Relaxed structures: I4/mmm NbGa3(112) on P63mc GaN(11-20)

1 cell of NbGa3(112) on 1 of GaN(11-20), with [11-1] along [0001]; the film is strained by +3.1% and +1.6% in the plane and −0.8% along its normal. The learned potential PET-MAD placed the film on the substrate, for up to three pairs of terminations. DFT then relaxed up to 6 Å on each side of the interface, with the rest of the substrate held and the rest of the film rigid, and the same atoms of each slab alone.

The interface (42 Ga, 24 N and 6 Nb atoms), relaxed in r2SCAN+rVV10:
72
Lattice="5.1828 0 0 0 5.512 0 0 0 44.8" pbc="T T F"
N 3.25 0.934 6.807
N 0.658 4.575 6.808
Ga 5.057 0.725 7.036
Ga 2.465 4.783 7.034
N 0.642 1.835 8.395
Ga 2.592 1.857 8.356
N 3.233 3.675 8.394
Ga 5.181 3.653 8.355
N 3.223 0.927 9.984
Ga 5.177 0.911 10.012
N 0.632 4.583 9.984
Ga 2.586 4.6 10.011
N 0.639 1.837 11.579
Ga 2.591 1.837 11.579
Ga 0 3.675 11.579
N 3.23 3.675 11.579
Ga 0 0.919 13.17
N 3.23 0.919 13.17
N 0.639 4.593 13.17
Ga 2.591 4.593 13.17
N 0.639 1.837 14.761
Ga 2.591 1.837 14.761
Ga 0 3.675 14.761
N 3.23 3.675 14.761
Ga 0 0.919 16.352
N 3.23 0.919 16.352
N 0.639 4.593 16.352
Ga 2.591 4.593 16.352
N 0.639 1.837 17.943
Ga 2.591 1.837 17.943
Ga 0 3.675 17.943
N 3.23 3.675 17.943
Ga 0.001 0.917 19.531
N 3.233 0.913 19.528
N 0.643 4.595 19.525
Ga 2.593 4.59 19.537
N 0.641 1.837 21.113
Ga 2.589 1.834 21.112
Ga 0.002 3.668 21.104
N 3.235 3.666 21.124
Ga 0.003 0.92 22.718
N 3.246 0.887 22.685
N 0.665 4.619 22.669
Ga 2.601 4.58 22.733
Ga 2.585 1.81 24.23
N 0.669 1.885 24.213
Ga 0.018 3.668 24.2
N 3.281 3.63 24.258
Ga 3.194 3.618 26.282
Ga 0.676 4.828 26.325
Nb 0.758 2.018 26.431
Ga 3.369 0.838 26.455
Ga 2.252 2.114 28.634
Ga 4.774 3.53 28.609
Nb 2.175 4.875 28.597
Ga 4.797 0.783 28.664
Ga 0.998 0.765 30.919
Nb 3.604 2.148 30.908
Ga 0.998 3.524 30.9
Ga 3.581 4.901 30.889
Ga 2.425 0.775 33.159
Ga 5.017 2.148 33.16
Ga 2.424 3.52 33.161
Nb 5.016 4.903 33.16
Nb 1.261 2.145 35.447
Ga 1.204 4.9 35.396
Ga 3.834 0.783 35.453
Ga 3.836 3.504 35.457
Nb 2.65 4.902 37.549
Ga 0.107 0.698 37.697
Ga 0.104 3.604 37.704
Ga 2.726 2.144 38.014

The strained slab of I4/mmm NbGa3(112) alone (18 Ga and 6 Nb atoms), relaxed in r2SCAN+rVV10:
24
Lattice="5.1828 0 0 0 5.512 0 0 0 25.6" pbc="T T F"
Ga 0.817 4.895 6.863
Ga 3.41 0.836 7.131
Ga 3.411 3.443 7.131
Nb 0.874 2.14 7.27
Ga 4.881 0.752 9.375
Ga 2.341 2.14 9.418
Ga 4.881 3.528 9.375
Nb 2.27 4.896 9.388
Ga 3.689 4.896 11.635
Ga 1.091 0.756 11.66
Nb 3.688 2.14 11.698
Ga 1.091 3.523 11.66
Ga 2.507 0.768 13.925
Ga 5.098 2.141 13.925
Ga 2.506 3.513 13.926
Nb 5.098 4.896 13.926
Ga 3.915 0.776 16.219
Nb 1.343 2.138 16.213
Ga 3.917 3.497 16.222
Ga 1.286 4.893 16.162
Nb 2.732 4.895 18.314
Ga 0.188 0.69 18.462
Ga 0.186 3.597 18.47
Ga 2.807 2.137 18.78
